Relaxed structures: amorphous SiO2/HfO2 with an oxide layer of 75% Ca and 25% Al

Each slab has the added oxide between SiO2 below and HfO2 above. Learned potentials melted, quenched and relaxed it. DFT then relaxed only its middle, for up to 12 steps.

A slab (Al2Ca6Hf24O105Si24), relaxed in r2SCAN:
161
Lattice="10.5 0 0 0 10.5 0 0 0 29" pbc="T T F"
O 4.816 9.271 5.434
O 5.303 1.534 5.561
O 7.318 10.379 5.646
O 2.946 6.941 5.657
O 1.127 8.597 5.748
O 5.71 4.229 5.862
Si 5.718 0.02 6.008
O 1.994 0.681 6.078
O 5.503 6.865 6.142
O 0.053 6.23 6.225
Si 4.252 7.87 6.15
Si 1.434 7.113 6.343
Si 5.011 2.874 6.443
O 3.381 3.003 6.409
O 7.854 5.862 6.36
O 9.991 10.393 6.351
O 0.699 2.908 6.518
O 8.59 2.023 6.635
Si 6.28 5.552 6.649
Si 1.025 9.971 6.577
Si 8.499 0.38 6.658
Si 2.096 2.129 6.834
Si 9.253 5.872 7.193
Si 9.8 2.844 7.365
O 5.594 0.103 7.631
O 3.852 8.416 7.617
O 9.397 4.352 7.731
O 5.571 2.79 7.987
O 1.685 7.072 7.963
O 1.512 9.627 8.107
O 8.112 10.235 8.101
O 6.005 5.307 8.25
O 2.183 1.842 8.438
O 9.069 6.907 8.456
Si 2.499 8.381 8.499
O 10.091 1.973 8.701
Si 6.66 10.375 8.813
Si 5.738 3.947 9.126
Si 1.035 2.02 9.549
O 6.074 9.036 9.523
O 6.731 0.986 10.013
O 4.385 3.988 10.007
O 2.903 8.21 10.03
Si 8.611 6.944 10.064
O 6.94 3.559 10.156
O 1.291 3.477 10.31
O 7.344 5.956 10.397
O 1.063 0.81 10.63
O 0.386 8.585 10.574
O 8.057 8.288 10.794
O 9.791 6.191 10.9
Si 1.772 7.834 11.125
Si 6.401 8.576 11.066
Si 7.118 4.682 11.332
O 1.932 6.206 11.334
Si 4.501 3.48 11.549
Si 1.692 4.557 11.508
Si 0.623 9.954 11.5
Si 6.3 1.021 11.607
O 4.856 1.915 11.71
O 5.562 7.432 11.737
O 6.131 9.947 11.986
O 3.086 3.997 12.191
O 5.711 4.443 12.187
O 8.382 4.517 12.326
O 1.913 9.083 12.262
Ca 9.401 2.241 12.425
Si 9.685 5.588 12.423
O 10.035 0.004 12.491
O 0.394 4.433 12.472
O 7.269 1.712 12.674
Ca 4.609 6.216 13.3
O 9.731 6.644 13.558
O 2.683 7.033 14.412
Ca 3.207 9.246 14.42
O 9.997 2.147 14.524
Ca 9.891 10.364 14.736
O 5.179 7.709 14.821
Ca 6.643 1.486 15.29
Ca 0.585 6.817 15.285
Al 6.257 8.922 15.394
O 7.808 9.806 15.383
Si 10.041 3.438 15.486
O 8.578 4.143 15.49
O 0.826 4.432 15.453
O 1.253 9.458 15.464
O 5.073 10.272 15.485
O 4.583 5.221 15.563
Al 3.754 6.801 15.793
O 3.475 8.274 16.923
O 6.408 3.186 17.032
O 10.157 3.057 17.115
O 2.71 5.961 17.149
O 9.944 0.446 17.196
O 9.893 8.417 17.173
O 6.456 8.507 17.161
O 3.019 3.327 17.276
O 2.953 0.403 17.398
O 6.563 0.554 17.432
Hf 4.808 4.455 17.383
O 9.987 5.707 17.352
O 6.579 5.751 17.372
Hf 1.16 9.751 17.425
Hf 8.172 4.529 17.472
Hf 1.306 4.445 17.581
Hf 8.248 9.688 17.595
Hf 4.73 9.835 17.61
Hf 10.015 1.806 18.805
Hf 2.999 1.92 18.809
Hf 6.484 1.964 18.844
Hf 6.473 7.14 18.826
Hf 9.977 7.098 18.801
Hf 3.041 7.155 18.802
O 1.332 8.265 18.797
O 8.262 3.037 18.873
O 4.774 3.025 19.023
O 8.193 8.271 19.044
O 1.222 3.017 19.062
O 4.672 5.751 19.113
O 4.759 8.337 19.095
O 1.154 0.495 19.225
O 4.742 0.54 19.274
O 8.332 0.484 19.261
O 1.272 5.753 19.266
O 8.269 5.765 19.27
O 6.493 1.649 20.918
O 9.997 1.648 20.922
O 2.997 1.652 20.916
O 2.999 6.902 20.924
O 6.495 6.899 20.927
O 9.994 6.898 20.927
O 2.992 4.376 21.119
O 6.493 4.375 21.118
O 9.998 4.371 21.117
O 2.993 9.627 21.122
O 6.495 9.621 21.117
O 9.994 9.623 21.113
Hf 1.243 0.239 21.403
Hf 4.746 0.236 21.404
Hf 8.244 0.237 21.403
Hf 1.244 5.487 21.411
Hf 4.743 5.489 21.412
Hf 8.246 5.488 21.409
Hf 2.994 2.899 22.504
Hf 6.492 2.901 22.502
Hf 9.995 2.902 22.505
Hf 2.994 8.152 22.508
Hf 6.495 8.15 22.509
Hf 9.995 8.155 22.506
O 1.252 1.606 22.877
O 4.746 1.606 22.876
O 8.237 1.609 22.874
O 1.242 4.046 22.937
O 4.74 4.046 22.932
O 8.246 4.048 22.929
O 1.251 6.859 22.88
O 4.745 6.856 22.886
O 8.246 6.858 22.882
O 1.24 9.299 22.931
O 4.746 9.296 22.93
O 8.245 9.3 22.93

A slab (Al2Ca6Hf24O105Si24), relaxed in r2SCAN:
161
Lattice="10.5 0 0 0 10.5 0 0 0 29" pbc="T T F"
O 3.835 1.949 5.497
O 5.42 7.312 5.495
O 4.566 9.791 5.579
O 4.214 4.76 5.744
O 7.179 9.641 5.657
O 2.009 0.063 5.93
O 2.869 7.014 6.034
O 0.617 8.298 5.987
O 9.753 10.49 5.989
Si 3.579 0.453 6.14
O 0.619 5.64 6.123
Si 5.799 8.831 6.062
Si 4.319 6.324 6.239
O 7.817 1.751 6.346
Si 3.627 3.347 6.343
Si 8.202 0.136 6.469
O 2.006 3.444 6.52
Si 0.658 9.84 6.485
O 9.778 3.491 6.631
Si 1.352 7.005 6.583
Si 0.667 4.243 6.953
Si 8.435 2.931 7.331
O 3.978 0.544 7.718
O 4.425 3.103 7.738
O 5.976 8.555 7.655
O 4.625 6.351 7.842
O 7.401 4.099 7.854
O 0.725 9.852 8.094
O 8.092 10.269 8.063
O 1.272 7.04 8.216
Si 4.677 1.736 8.577
O 0.771 4.534 8.551
O 8.822 2.155 8.698
Si 5.634 7.336 8.668
O 6.238 1.427 8.901
Si 7.788 0.97 9.112
O 6.863 6.361 9.117
Si 7.187 4.787 9.344
Si 1.093 5.911 9.355
Si 1.075 10.042 9.651
O 0.64 1.111 9.982
O 3.855 1.687 9.97
O 5.002 8.049 9.965
O 2.552 9.419 9.96
O 6.019 4.079 10.226
O 2.494 5.782 10.157
O 8.516 4.745 10.255
O 10.448 6.422 10.345
O 8.316 0.578 10.598
Si 3.816 8.838 10.779
O 10.475 9.52 10.793
Si 9.945 0.589 11.005
Si 9.121 5.953 11.189
O 4.709 10.092 11.393
Si 4.101 1.194 11.508
O 8.101 7.096 11.548
Si 3.033 6.039 11.658
Si 5.517 3.974 11.792
O 3.401 7.65 11.817
O 4.294 5.064 11.925
O 5.175 2.348 12.004
Ca 6.627 8.397 12.294
O 2.812 0.983 12.4
O 9.959 1.388 12.378
O 9.755 5.288 12.559
O 1.896 5.686 12.722
O 6.55 4.262 12.972
Si 0.46 5.894 13.435
Ca 7.262 2.257 13.756
O 0.307 7.482 13.846
Si 10.442 1.393 13.974
O 8.01 9.059 13.981
O 0.219 10.306 14.246
O 4.795 0.829 14.273
O 5.234 8.024 14.344
Al 9.739 8.848 14.343
Hf 2.779 0.629 14.446
O 1.337 2.1 14.379
O 9.211 2.115 14.671
O 0.531 5.24 14.915
O 2.775 9.171 14.881
Ca 5.822 5.229 15.112
O 4.356 3.64 15.405
Si 3.935 8.174 15.388
Hf 6.732 8.817 15.602
O 3.105 6.8 15.696
Hf 5.079 1.913 15.931
O 7.069 3.397 15.948
O 7.296 6.913 15.957
Hf 1.111 7.045 16.017
O 9.775 8.288 16.01
O 6.846 0.346 16.062
Ca 9.548 3.767 16.103
O 3.228 1.342 16.344
Ca 2.297 3.615 16.449
O 4.812 8.664 16.699
O 0.465 2.46 17.273
O 0.849 5.633 17.348
O 1.198 8.551 17.515
O 5.86 5.385 17.595
O 7.106 8.841 17.698
Al 9.917 8.813 17.694
O 5.77 1.911 17.877
Hf 7.485 6.753 17.942
Hf 7.404 0.471 18.017
Hf 6.945 3.61 18.009
O 8.579 4.953 18.128
O 9.373 10.41 18.113
O 8.38 2.222 18.53
O 3.389 4.038 18.524
O 9.297 7.385 18.547
Hf 10.376 1.772 18.947
Hf 5.188 8.821 18.897
O 3.655 10.062 18.935
Hf 10.412 5.558 19.119
O 3.68 7.391 19.061
Ca 3.846 1.851 19.247
Hf 4.529 5.42 19.188
Hf 2.119 8.847 19.253
O 1.116 0.195 19.611
O 0.541 3.671 19.642
O 6.234 7.1 19.56
O 6.291 10.44 19.593
O 5.949 3.895 19.697
O 1.09 7.08 19.736
O 4.835 1.916 21.288
O 10.089 1.9 21.29
O 4.838 5.406 21.289
O 10.093 5.403 21.291
O 4.837 8.903 21.281
O 10.086 8.909 21.284
O 2.114 1.91 21.488
O 7.363 1.909 21.483
O 2.116 5.407 21.484
O 7.368 5.404 21.478
O 2.113 8.909 21.476
O 7.36 8.905 21.488
Hf 0.998 0.158 21.77
Hf 6.251 0.158 21.77
Hf 1 3.658 21.776
Hf 6.247 3.658 21.773
Hf 1.001 7.158 21.768
Hf 6.25 7.153 21.77
Hf 3.584 1.909 22.874
Hf 8.835 1.905 22.872
Hf 3.586 5.408 22.874
Hf 8.834 5.404 22.871
Hf 3.584 8.907 22.864
Hf 8.837 8.905 22.869
O 4.877 0.159 23.237
O 10.128 0.153 23.244
O 4.878 3.661 23.248
O 10.127 3.653 23.245
O 4.878 7.158 23.241
O 10.128 7.16 23.238
O 2.437 0.156 23.295
O 7.688 0.158 23.297
O 2.437 3.661 23.305
O 7.686 3.658 23.3
O 2.437 7.161 23.295
O 7.687 7.151 23.297

A slab (Al2Ca6Hf24O105Si24), relaxed in r2SCAN:
161
Lattice="10.5 0 0 0 10.5 0 0 0 28" pbc="T T F"
O 3.696 0.195 5.019
O 1.957 2.213 5.057
O 0.95 10.071 5.106
O 6.264 9.827 5.219
O 7.103 7.134 5.392
O 8.821 9.131 5.402
Si 2.177 0.62 5.479
O 6.562 4.452 5.487
O 9.173 5.46 5.483
O 1.336 4.87 5.573
O 0.394 7.495 5.734
O 3.919 3.954 5.831
Si 7.304 8.705 5.847
Si 5.102 0.3 5.875
Si 2.313 3.588 5.923
Si 7.601 5.665 5.929
Si 10.387 9.056 5.89
O 5.554 1.892 5.995
Si 0.138 5.901 6.084
Si 5.445 3.518 6.289
O 2.238 0.575 7.087
O 10.259 9.547 7.433
O 4.855 10.169 7.36
O 2.057 3.175 7.47
O 6.982 8.707 7.46
O 7.612 5.646 7.552
O 0.058 5.784 7.698
O 5.776 3.847 7.879
Si 1.889 1.726 8.155
Si 5.565 8.991 8.225
O 4.657 7.613 8.265
O 0.335 1.472 8.551
Si 6.919 4.729 8.683
O 2.451 5.95 8.758
Si 10.296 10.442 8.761
Si 0.841 5.779 9.112
O 8.178 3.845 9.168
Si 3.499 7.109 9.26
O 2.838 1.729 9.438
O 8.896 0.177 9.567
O 2.719 8.449 9.613
O 5.918 9.377 9.736
O 0.289 4.42 9.86
O 6.102 5.311 9.925
O 0.667 9.753 9.921
O 0.563 7.046 10.145
Si 9.269 3.911 10.355
Si 1.376 8.451 10.521
O 3.75 3.968 10.674
O 4.061 6.578 10.714
Si 3.248 2.39 10.865
Si 4.832 5.145 10.913
O 9.193 2.406 11.024
Si 8.851 0.779 11.105
Si 6.649 9.304 11.192
O 4.499 1.575 11.408
O 7.259 0.384 11.484
O 7.675 8.152 11.485
O 8.854 4.855 11.556
O 2.026 2.365 11.914
O 1.758 8.667 12.057
O 9.79 0.318 12.291
O 5.435 9.409 12.293
O 5.374 5.158 12.41
Ca 8.631 6.637 12.741
Ca 1.4 0.315 12.855
Hf 5.529 0.875 12.931
O 6.483 2.79 12.948
Ca 1.71 4.347 12.943
Ca 3.773 7.964 12.966
Ca 8.779 3.278 13.282
Si 5.948 4.174 13.565
O 3.042 5.994 13.599
O 3.723 0.537 13.942
O 10.301 5.049 13.893
O 7.28 4.991 14.077
O 6.719 0.658 14.529
O 4.868 3.914 14.739
O 8.889 2.175 15.243
O 2.018 3.797 15.203
Hf 3.455 5.373 15.366
Si 10.383 5.738 15.355
O 8.943 6.588 15.403
Si 3.568 10.361 15.428
Si 7.955 0.86 15.507
O 5.422 6.433 15.513
O 4.731 9.217 15.493
O 2.167 9.512 15.518
Al 7.182 5.847 15.654
O 1.272 6.512 15.737
O 8.659 9.939 15.845
O 3.594 1.054 16.6
O 10.284 4.587 16.62
O 7.227 4.418 16.789
O 7.28 1.544 16.926
Ca 5.318 2.914 16.938
O 3.439 6.78 17.005
Hf 5.235 7.988 17.017
Hf 1.582 3.307 17.109
O 7.16 7.013 17.088
O 3.488 4.117 17.206
Hf 1.874 8.279 17.195
Hf 8.805 3.101 17.32
Hf 8.608 8.557 17.328
O 0.024 1.956 17.422
O 10.425 7.746 17.453
O 6.641 9.345 17.809
O 3.722 9.119 17.968
O 1.407 10.016 18.292
Hf 3.325 0.47 18.589
O 1.533 4.679 18.596
Hf 10.462 6.01 18.632
O 9.071 10.112 18.569
Hf 7.136 0.537 18.697
Al 0.099 0.646 18.734
Hf 3.587 5.554 18.685
Hf 7.023 5.634 18.666
O 5.376 4.511 18.823
O 8.87 4.655 18.752
O 5.236 1.428 18.923
O 1.919 1.924 19.015
O 5.247 7.035 18.984
O 8.547 2.059 19.093
O 1.813 7.135 19.067
O 8.665 7.19 19.12
O 0.004 0.722 20.715
O 3.5 0.722 20.714
O 7.005 0.722 20.714
O 0.005 5.971 20.713
O 3.508 5.973 20.714
O 7.01 5.972 20.711
O 0.008 3.25 20.912
O 3.509 3.249 20.914
O 7.011 3.251 20.911
O 0.008 8.499 20.908
O 3.508 8.501 20.908
O 7.006 8.5 20.906
Hf 1.757 2.138 21.2
Hf 5.26 2.14 21.198
Hf 8.758 2.137 21.2
Hf 1.758 7.389 21.195
Hf 5.257 7.388 21.194
Hf 8.757 7.388 21.193
Hf 0.008 4.724 22.3
Hf 3.509 4.724 22.3
Hf 7.011 4.727 22.298
Hf 0.006 9.974 22.298
Hf 3.506 9.975 22.299
Hf 7.006 9.972 22.297
O 1.755 0.769 22.672
O 5.255 0.77 22.67
O 8.756 0.771 22.675
O 1.757 3.578 22.728
O 5.261 3.58 22.725
O 8.759 3.581 22.725
O 1.759 6.019 22.669
O 5.26 6.02 22.668
O 8.758 6.023 22.671
O 1.757 8.829 22.721
O 5.257 8.828 22.721
O 8.755 8.829 22.718

A slab (Al2Ca6Hf24O105Si24), relaxed in r2SCAN:
161
Lattice="10.5 0 0 0 10.5 0 0 0 28" pbc="T T F"
O 8.274 3.358 5.044
O 6.327 1.685 5.125
O 5.627 4.313 5.359
O 10.084 5.055 5.453
O 4.597 10.316 5.485
O 1.891 0.118 5.584
Si 6.782 3.162 5.615
O 0.167 2.249 5.758
Si 9.652 3.538 5.9
O 1.067 7.062 5.906
O 9.02 7.674 5.925
O 9.786 10.264 5.885
O 7.184 9.766 5.987
Si 5.993 0.391 6.053
O 3.271 8.268 6.125
O 3.303 5.57 6.2
Si 3.222 9.884 6.205
Si 0.534 0.724 6.287
Si 10.114 6.482 6.263
Si 8.67 9.215 6.416
Si 4.653 4.762 6.625
Si 2.508 6.942 6.617
O 6.888 3.154 7.244
O 4.352 3.371 7.461
O 9.363 3.619 7.483
O 5.704 0.952 7.577
O 5.41 5.811 7.591
O 3.261 10.345 7.757
O 0.81 0.624 7.917
O 9.987 6.098 7.855
Si 5.638 2.513 8.05
O 8.748 9.251 8.037
O 2.224 7.022 8.21
Si 9.175 4.836 8.522
O 6.569 7.898 8.535
Si 2.168 0.381 8.807
O 7.698 5.417 8.786
Si 6.348 6.304 8.79
Si 7.545 9.018 9.149
O 5.956 2.432 9.617
O 1.375 5.123 9.635
O 6.651 10.288 9.576
Si 2.367 6.372 9.672
O 2.416 1.682 9.782
O 2.04 9.708 9.916
O 9.549 4.213 9.97
O 3.824 5.864 10.098
Si 6.729 1.194 10.393
O 8.347 1.452 10.432
O 6.188 6.125 10.424
O 8.076 8.397 10.546
Si 0.386 4.644 10.809
O 1.987 7.335 10.902
Si 4.809 6.552 11.23
O 10.446 8.74 11.189
Si 1.525 8.845 11.164
O 0.344 1.074 11.346
Si 1.738 1.945 11.271
O 4.691 8.103 11.404
O 1.197 3.448 11.513
Si 9.277 1.206 11.734
O 6.053 1.103 11.829
O 10.329 5.702 11.836
Si 8.991 8.753 11.823
Ca 8.04 5.597 12.032
Ca 4.571 9.96 12.397
O 8.827 10.271 12.445
O 2.755 1.664 12.489
O 4.929 5.7 12.592
O 2.059 9.399 12.587
O 8.898 2.379 12.749
O 8.698 7.711 13.001
Ca 6.553 1.944 13.831
Ca 0.125 6.39 13.881
O 8.932 4.733 14.022
O 3.717 3.997 14.134
Si 4.771 5.241 14.176
Al 9.434 3.067 14.28
Si 2.029 9.471 14.276
O 6.39 10.112 14.321
Hf 2.525 2.388 14.425
O 3.646 9.288 14.482
O 0.645 3.003 14.616
O 6.322 4.85 14.565
O 1.711 0.463 14.819
O 1.058 8.283 14.81
Ca 8.485 9.143 14.921
O 4.239 6.498 15.052
O 4.481 1.578 15.162
O 8.355 2.034 15.289
O 9.282 6.957 15.644
Hf 5.023 10.094 15.66
Hf 8.006 5.422 15.766
O 2.514 2.928 16.715
O 9.205 4.131 16.715
O 9.771 9.349 16.812
Al 7.671 1.898 16.923
Ca 0.372 2.28 16.938
O 5.434 8.506 16.887
O 6.589 0.445 17.02
Hf 4.43 2.46 17.048
O 4.37 4.612 16.957
Hf 3.923 6.96 16.956
Hf 0.473 7.71 17.014
O 6.377 3.087 17.134
O 2.526 8.557 17.058
O 1.996 6.066 17.159
O 6.949 5.968 17.386
O 4.108 0.49 17.681
O 8.944 1.455 18.008
O 9.926 6.55 18.219
O 1.009 0.694 18.374
Hf 2.691 4.606 18.38
Hf 5.922 4.731 18.496
Hf 5.994 9.668 18.518
Hf 9.498 4.747 18.624
Hf 2.521 9.907 18.559
Hf 9.677 10.212 18.593
O 4.212 6.064 18.796
O 0.774 3.794 18.887
O 4.244 3.266 19.045
O 0.759 8.721 18.983
O 7.809 9.094 19.023
O 7.734 3.879 19.153
O 4.254 8.845 19.158
O 2.517 4.767 20.706
O 6.018 4.771 20.707
O 9.509 4.771 20.708
O 2.517 10.016 20.701
O 6.018 10.019 20.703
O 9.508 10.02 20.702
O 2.52 2.241 20.896
O 6.022 2.243 20.902
O 9.52 2.244 20.9
O 2.519 7.49 20.898
O 6.019 7.492 20.903
O 9.518 7.493 20.9
Hf 0.77 3.356 21.188
Hf 4.27 3.356 21.188
Hf 7.769 3.361 21.191
Hf 0.77 8.604 21.184
Hf 4.271 8.605 21.185
Hf 7.769 8.61 21.188
Hf 2.52 0.768 22.284
Hf 6.02 0.77 22.288
Hf 9.518 0.771 22.286
Hf 2.52 6.019 22.288
Hf 6.02 6.02 22.292
Hf 9.518 6.021 22.291
O 0.771 1.916 22.713
O 4.269 1.915 22.714
O 7.771 1.918 22.714
O 0.768 4.725 22.659
O 4.269 4.725 22.661
O 7.767 4.727 22.669
O 0.77 7.167 22.714
O 4.269 7.167 22.715
O 7.771 7.169 22.716
O 0.767 9.975 22.654
O 4.269 9.974 22.656
O 7.768 9.976 22.664

A slab (Al2Ca6Hf24O105Si24), relaxed in r2SCAN:
161
Lattice="10.5 0 0 0 10.5 0 0 0 29" pbc="T T F"
O 10.432 10.447 5.27
O 2.629 0.649 5.371
O 0.204 5.222 5.368
O 7.85 9.579 5.393
O 0.784 2.546 5.548
O 2.8 4.302 5.488
O 5.471 4.987 5.6
O 8.093 5.905 5.559
O 9.876 7.841 5.722
O 6.049 7.687 5.752
O 5.212 10.276 5.767
Si 1.084 0.961 5.852
Si 1.238 4.073 5.949
Si 9.383 9.387 5.963
O 4.524 2.376 6.083
Si 6.55 6.152 6.066
Si 9.622 6.257 6.069
Si 4.026 0.804 6.239
Si 4.257 4.004 6.183
Si 6.425 9.243 6.151
O 1.032 0.646 7.439
O 1.184 4.244 7.561
O 9.28 9.691 7.568
O 4.113 4.438 7.74
O 6.723 6.075 7.661
O 9.85 6.064 7.687
O 3.598 0.367 7.773
O 6.734 9.429 7.753
Si 8.024 10.09 8.517
Si 2.177 0.593 8.562
O 7.815 1.216 8.607
Si 0.467 5.274 8.581
O 5.628 2.714 8.887
Si 6.221 6.548 9.1
Si 4.736 4.02 9.168
O 5.243 7.869 9.247
O 1.773 9.789 9.398
O 1.594 6.124 9.452
Si 6.519 1.58 9.646
O 2.283 1.839 9.553
O 10.186 4.398 9.707
O 5.569 0.168 9.765
O 5.487 5.302 9.764
O 7.599 6.669 9.929
O 8.238 9.477 10.011
Si 5.117 9.175 10.216
O 3.71 3.773 10.36
Si 2.724 2.644 10.895
O 3.69 9.373 10.989
Si 1.996 9.493 10.967
Si 1.792 6.514 11.053
O 6.742 1.959 11.162
O 1.359 8.052 11.247
Si 10.338 4.202 11.323
O 1.45 3.391 11.541
Si 7.822 6.238 11.458
O 6.158 8.803 11.457
Si 7.817 9.064 11.525
O 1.269 0.059 11.915
O 9.806 2.773 11.944
O 8.777 4.999 11.852
O 0.656 5.624 11.86
O 3.195 6.381 11.91
O 8.462 7.646 12.062
O 3.218 1.814 12.17
O 6.479 6.002 12.337
Ca 5.106 0.641 12.476
O 8.044 10.172 12.627
Hf 0.859 1.733 12.996
Ca 7.855 2.894 12.97
Hf 4.898 7.025 13.155
O 4.585 8.91 13.638
Ca 1.947 5.29 13.759
O 6.293 1.738 14.009
O 9.548 1.459 14.198
Al 8.796 10.373 14.19
O 0.796 3.494 14.25
Ca 8.261 6.261 14.252
O 9.972 9.132 14.466
O 4.019 5.942 14.622
O 6.346 7.378 14.659
O 1.414 1.055 14.894
O 0.997 6.905 14.905
O 7.833 4.215 15.065
Si 5.423 1.85 15.329
O 4.55 0.5 15.411
O 4.685 3.271 15.387
Hf 5.611 9.117 15.368
O 7.506 10.184 15.426
Si 0.038 8.05 15.485
Hf 0.377 2.458 15.823
Al 4.705 4.91 15.847
O 9.168 7.311 16.105
O 4.128 8.617 16.621
Ca 2.65 0.094 16.694
O 0.963 8.698 16.715
O 6.266 1.844 16.809
Ca 2.558 6.968 16.779
O 8.975 2.105 16.95
Hf 7.58 3.646 16.9
O 6.065 5.438 16.917
O 0.966 4.533 17.012
O 2.071 2.294 17.063
O 3.457 4.872 17.162
Hf 7.867 0.333 17.337
O 6.676 8.761 17.368
Hf 7.858 6.962 17.661
Si 2.355 3.703 17.823
O 8.71 5.014 17.806
O 9.304 9.819 17.989
O 4.331 0.131 18.436
Hf 5.014 8.686 18.555
O 6.408 3.566 18.705
Hf 0.042 5.374 18.687
O 4.057 6.967 18.689
Hf 0.309 8.788 18.683
Hf 5.029 5.201 18.814
Hf 5.239 1.855 18.89
O 3.797 3.314 18.871
O 1.354 6.906 18.9
O 9.329 7.197 18.905
O 6.91 0.488 19.144
O 1.407 3.824 19.196
O 1.493 10.228 19.177
O 6.612 6.842 19.257
O 5.409 8.881 20.585
O 0.19 5.326 20.747
O 5.43 5.285 20.802
O 0.225 8.616 20.835
O 0.301 1.668 20.924
O 5.552 1.764 20.94
O 2.817 5.268 20.942
O 2.74 8.73 20.883
O 2.757 1.612 21.028
Hf 1.917 3.476 21.17
O 8.012 4.969 21.232
Hf 1.71 6.93 21.188
Hf 6.743 10.425 21.176
Hf 1.628 10.427 21.252
Hf 6.953 6.795 21.359
O 7.988 8.821 21.403
O 8.063 1.336 21.828
Hf 6.864 3.274 22.318
Hf 4.227 8.703 22.297
Hf 9.591 5.154 22.416
Hf 4.279 1.517 22.549
Hf 9.824 1.817 22.549
Hf 4.346 5.404 22.451
Hf 9.649 8.496 22.454
O 3.503 3.481 22.62
O 0.587 3.48 22.695
O 5.575 7.233 22.733
O 5.522 10.24 22.745
O 0.397 6.906 22.758
O 3.083 7.021 22.786
O 8.457 6.846 22.877
O 2.972 10.363 22.859
O 10.495 10.391 22.902
O 6.035 4.759 23.237
O 8.674 3.426 23.258
O 5.804 2.207 23.557

A slab (Al2Ca6Hf24O105Si24), relaxed in r2SCAN:
161
Lattice="10.5 0 0 0 10.5 0 0 0 29" pbc="T T F"
O 8.019 7.15 5.39
O 6.321 9.27 5.496
O 5.318 6.712 5.642
O 8.17 0.663 5.846
O 4.869 4.063 5.783
O 5.598 1.404 6.018
O 0.346 6.641 6.038
Si 6.573 7.713 5.968
O 3.066 2.214 6.196
Si 6.651 0.181 6.282
O 2.818 5.676 6.289
O 0.367 1.914 6.434
Si 4.449 5.534 6.383
Si 9.285 6.987 6.429
Si 4.62 2.615 6.515
O 8.524 3.012 6.615
Si 9.27 1.555 6.711
O 1.88 10.378 6.761
Si 1.857 1.486 6.993
Si 1.638 6.504 7.039
O 9.398 8.479 7.081
O 8.886 5.684 7.311
O 2.342 7.92 7.359
O 6.735 7.722 7.588
Si 8.494 4.187 7.727
O 6.513 10.289 7.881
O 9.37 0.597 8.034
O 4.791 5.529 7.978
Si 1.972 9.331 7.994
O 4.869 2.918 8.117
Si 9.541 9.507 8.337
O 7.057 4.287 8.428
O 1.124 5.967 8.506
O 2.27 1.735 8.581
Si 6.81 8.898 8.698
O 9.59 3.572 8.755
Si 5.484 4.293 8.773
O 0.569 9.319 8.831
O 3.149 9.835 8.986
O 8.334 9.046 9.344
Si 3.043 0.775 9.742
Si 0.57 6.053 10.033
O 9.571 6.593 10.016
O 5.849 8.751 9.993
Si 9.952 3.421 10.345
O 5.433 4.524 10.333
O 4.545 0.576 10.426
O 10.373 1.888 10.443
O 0.666 4.529 10.662
Ca 7.698 5.626 10.723
O 2.16 0.872 11.049
Si 4.804 9.546 11.034
O 1.328 7.086 11.088
O 3.508 8.602 11.265
O 8.805 3.839 11.383
O 3.588 6.014 11.454
Si 0.641 1.042 11.598
Ca 9.68 8.252 11.671
Si 4.716 4.938 11.775
O 10.476 10.177 11.947
Si 2.754 7.328 11.962
O 4.17 3.602 12.401
O 5.986 5.657 12.484
O 5.453 9.68 12.511
O 8.559 6.553 12.646
O 0.796 2.165 12.782
Ca 10.098 4.64 13.251
O 2.511 7.411 13.522
Al 7.252 5.973 13.595
O 5.447 1.394 13.894
Al 4.402 2.836 13.917
Si 5.141 10.293 14.01
Si 1.198 2.219 14.351
O 8.048 4.526 14.411
O 8.855 0.444 14.485
O 2.837 2.385 14.597
Ca 7.549 2.135 14.663
O 3.667 10.134 14.666
O 0.318 3.384 14.946
O 5.297 3.888 14.965
O 6.184 9.499 14.982
O 1.102 0.753 15.096
O 7.143 6.65 15.242
Ca 3.032 8.103 15.691
Si 8.114 5.396 15.816
Hf 9.886 10.396 15.92
O 8.965 8.569 16.138
O 9.575 5.847 16.172
Hf 2.939 0.939 16.302
Hf 6.854 8.404 16.434
O 6.54 1.933 16.663
Hf 5.362 3.657 16.905
O 7.333 4.682 17.018
O 0.939 8.89 17.034
O 9.208 1.369 17.114
O 5.066 7.593 17.071
O 3.808 2.436 17.258
O 4.004 10.14 17.27
Hf 10.062 7.357 17.486
O 1.354 0.823 17.652
O 1.261 6.288 17.689
O 4.362 5.07 17.898
O 7.433 9.843 17.887
O 7.977 7.094 18.201
Hf 7.403 1.612 18.342
Hf 0.035 2.167 18.46
O 1.294 3.738 18.718
O 8.815 3.104 18.928
O 6.305 3.325 18.882
Hf 4.465 6.804 18.862
Si 1.135 5.343 19.009
Hf 1.253 9.675 19.035
Hf 7.746 4.846 19.08
O 3.002 8.464 19.145
O 9.93 8.596 19.193
Hf 4.477 9.976 19.19
Ca 3.632 3.419 19.44
O 10.018 5.714 19.455
O 5.803 8.403 19.507
Hf 7.824 8.699 19.46
O 2.797 0.575 19.732
O 6.113 0.693 19.672
O 10.055 0.712 19.675
O 2.603 5.759 19.731
O 6.159 5.885 19.746
O 0.971 4.581 21.331
O 4.466 4.582 21.334
O 7.976 4.585 21.333
O 0.966 9.832 21.326
O 4.476 9.833 21.327
O 7.971 9.835 21.326
O 0.975 1.86 21.514
O 4.47 1.861 21.52
O 7.972 1.86 21.52
O 0.972 7.106 21.524
O 4.471 7.109 21.522
O 7.97 7.109 21.522
Hf 2.721 0.743 21.805
Hf 6.221 0.743 21.808
Hf 9.723 0.741 21.806
Hf 2.721 5.99 21.816
Hf 6.22 5.993 21.813
Hf 9.721 5.99 21.816
Hf 0.974 3.325 22.912
Hf 4.47 3.326 22.915
Hf 7.974 3.326 22.913
Hf 0.971 8.576 22.911
Hf 4.472 8.577 22.91
Hf 7.971 8.58 22.911
O 2.721 2.173 23.34
O 6.221 2.179 23.336
O 9.725 2.176 23.333
O 2.717 4.616 23.29
O 6.221 4.619 23.284
O 9.726 4.619 23.291
O 2.723 7.426 23.342
O 6.22 7.429 23.34
O 9.719 7.429 23.339
O 2.719 9.867 23.273
O 6.223 9.872 23.282
O 9.72 9.87 23.281
